Relaxed structures: Pm-3m KTaO3(110) on I4mm BaSrTi2O6(100) [perovskite (110)]

2 cells of KTaO3(110) on 1 of BaSrTi2O6(100), with [1-10] along [010]; the film is strained by −0.4% and −1.0% in the plane and +0.6% along its normal. The learned potential PET-MAD placed the film on the substrate, for up to three pairs of terminations. DFT then relaxed up to 6 Å on each side of the interface, with the rest of the substrate held and the rest of the film rigid, and the same atoms of each slab alone.

The interface (7 Ba, 14 K, 84 O, 7 Sr, 14 Ta and 14 Ti atoms), relaxed in r2SCAN+rVV10:
140
Lattice="5.5771 0 0 0 7.928 0 0 0 53.76" pbc="T T F"
O 1.207 2.054 7.401
O 4.337 5.779 7.4
Ba 5.574 7.88 8.323
O 2.77 7.865 8.446
Ti 2.512 1.963 8.562
O 2.804 3.895 8.56
Sr 5.548 3.917 8.572
Ti 3.041 5.895 8.569
O 4.341 1.905 9.776
O 1.213 5.858 9.755
O 1.497 1.866 10.051
O 4.062 5.955 10.056
Ti 5.515 1.982 11.286
Ba 2.774 3.931 11.327
O 5.566 3.871 11.282
Ti 0.052 5.98 11.283
O 0.016 7.843 11.294
Sr 2.796 7.917 11.318
O 1.398 1.908 12.689
O 4.179 1.908 12.689
O 1.391 5.872 12.696
O 4.186 5.872 12.696
Ti 2.788 1.984 14.087
O 2.788 3.88 14.087
Sr 0 3.954 14.087
Ti 2.788 5.948 14.087
O 2.788 7.844 14.087
Ba 0 7.895 14.087
O 1.398 1.908 15.484
O 4.179 1.908 15.484
O 1.391 5.872 15.477
O 4.186 5.872 15.477
Ti 0 1.984 16.875
O 0 3.88 16.875
Ba 2.788 3.931 16.875
Ti 0 5.948 16.875
O 0 7.844 16.875
Sr 2.788 7.918 16.875
O 1.398 1.908 18.266
O 4.179 1.908 18.266
O 1.391 5.872 18.273
O 4.186 5.872 18.273
Ti 2.788 1.984 19.664
O 2.788 3.88 19.664
Sr 0 3.954 19.664
Ti 2.788 5.948 19.664
O 2.788 7.844 19.664
Ba 0 7.895 19.664
O 1.397 1.905 21.058
O 4.177 1.904 21.058
O 1.389 5.871 21.051
O 4.185 5.871 21.05
Ti 0.008 1.996 22.446
Ba 2.793 3.934 22.444
O 5.576 3.873 22.434
Ti 0.008 5.954 22.444
O 5.576 7.835 22.449
Sr 2.794 0.002 22.453
O 1.395 1.913 23.835
O 4.18 1.911 23.84
O 1.384 5.855 23.843
O 4.189 5.856 23.848
Ti 2.802 2.036 25.245
O 2.788 3.868 25.215
Sr 0.009 3.951 25.201
Ti 2.803 5.975 25.234
O 2.789 7.82 25.18
Ba 0.007 7.897 25.202
O 1.368 1.944 26.617
O 4.211 1.943 26.614
O 1.366 5.85 26.614
O 4.213 5.852 26.611
K 2.794 3.917 28.016
O 5.574 3.906 28.019
Ta 0.011 5.884 28.047
O -0.001 7.87 28.024
K 2.795 7.879 28.01
Ta 0.01 1.933 28.05
O 1.396 1.929 29.461
O 4.184 1.927 29.462
O 1.396 5.888 29.46
O 4.184 5.89 29.462
Ta 2.798 1.915 30.875
K 0.006 3.907 30.88
O 2.79 3.908 30.875
Ta 2.798 5.879 30.874
K 0.006 7.869 30.876
O 2.789 7.872 30.871
O 1.398 1.927 32.289
O 4.186 1.926 32.29
O 1.397 5.89 32.29
O 4.186 5.891 32.29
Ta 0.007 1.925 33.704
O 0.007 3.907 33.704
K 2.796 3.907 33.704
Ta 0.007 5.889 33.704
O 0.007 7.871 33.704
K 2.796 7.871 33.704
O 1.402 1.925 35.121
O 4.19 1.925 35.121
O 1.402 5.889 35.121
O 4.19 5.889 35.121
Ta 2.796 1.925 36.538
K 0.007 3.907 36.538
O 2.796 3.907 36.538
Ta 2.796 5.889 36.538
K 0.007 7.871 36.538
O 2.796 7.871 36.538
O 1.402 1.925 37.954
O 4.19 1.925 37.954
O 1.402 5.889 37.954
O 4.19 5.889 37.954
Ta 0.007 1.925 39.371
O 0.007 3.907 39.371
K 2.796 3.907 39.371
Ta 0.007 5.889 39.371
O 0.007 7.871 39.371
K 2.796 7.871 39.371
O 1.402 1.925 40.787
O 4.19 1.925 40.787
O 1.402 5.889 40.787
O 4.19 5.889 40.787
Ta 2.842 1.927 42.209
K 0.005 3.907 42.153
O 2.784 3.908 42.166
Ta 2.842 5.891 42.209
K 0.005 7.871 42.153
O 2.784 7.872 42.166
O 1.262 1.925 43.497
O 1.262 5.889 43.497
O 3.919 1.925 43.788
O 3.919 5.889 43.788
Ta 0.093 1.927 44.912
Ta 0.093 5.891 44.912
O 5.344 3.909 45.005
O 5.344 7.873 45.005
K 2.728 3.908 45.633
K 2.728 7.872 45.633
O 1.161 1.924 46.354
O 1.161 5.888 46.354

The strained slab of Pm-3m KTaO3(110) alone (14 K, 42 O and 14 Ta atoms), relaxed in r2SCAN+rVV10:
70
Lattice="5.5771 0 0 0 7.928 0 0 0 33.6" pbc="T T F"
O 1.111 1.922 6.998
O 1.111 5.886 6.998
K 2.672 3.905 7.698
K 2.672 7.869 7.698
O 5.29 3.904 8.342
O 5.29 7.868 8.342
Ta 0.046 1.924 8.439
Ta 0.046 5.888 8.439
O 3.851 1.922 9.524
O 3.851 5.886 9.524
O 1.204 1.923 9.864
O 1.204 5.887 9.864
Ta 2.806 1.925 11.124
Ta 2.806 5.889 11.124
O 2.747 3.904 11.166
K 5.551 3.905 11.188
O 2.747 7.868 11.166
K 5.551 7.869 11.188
O 4.188 1.922 12.5
O 4.188 5.886 12.5
O 1.374 1.922 12.571
O 1.374 5.886 12.571
Ta 0.003 1.922 13.963
O 0.003 3.904 13.963
K 2.791 3.904 13.963
Ta 0.003 5.886 13.963
O 0.003 7.868 13.963
K 2.791 7.868 13.963
O 1.397 1.922 15.38
O 4.186 1.922 15.38
O 1.397 5.886 15.38
O 4.186 5.886 15.38
Ta 2.791 1.922 16.796
K 0.003 3.904 16.796
O 2.791 3.904 16.796
Ta 2.791 5.886 16.796
K 0.003 7.868 16.796
O 2.791 7.868 16.796
O 1.397 1.922 18.213
O 4.186 1.922 18.213
O 1.397 5.886 18.213
O 4.186 5.886 18.213
Ta 0.003 1.922 19.63
O 0.003 3.904 19.63
K 2.791 3.904 19.63
Ta 0.003 5.886 19.63
O 0.003 7.868 19.63
K 2.791 7.868 19.63
O 1.397 1.922 21.046
O 4.186 1.922 21.046
O 1.397 5.886 21.046
O 4.186 5.886 21.046
K 0.001 3.905 22.412
O 2.78 3.905 22.424
K 0.001 7.869 22.412
O 2.78 7.869 22.424
Ta 2.837 1.925 22.468
Ta 2.837 5.889 22.468
O 1.258 1.922 23.756
O 1.258 5.886 23.756
O 3.914 1.923 24.047
O 3.914 5.886 24.047
Ta 0.088 1.924 25.171
Ta 0.088 5.888 25.171
O 5.339 3.906 25.263
O 5.339 7.87 25.263
K 2.724 3.905 25.892
K 2.724 7.869 25.892
O 1.157 1.921 26.613
O 1.157 5.885 26.613
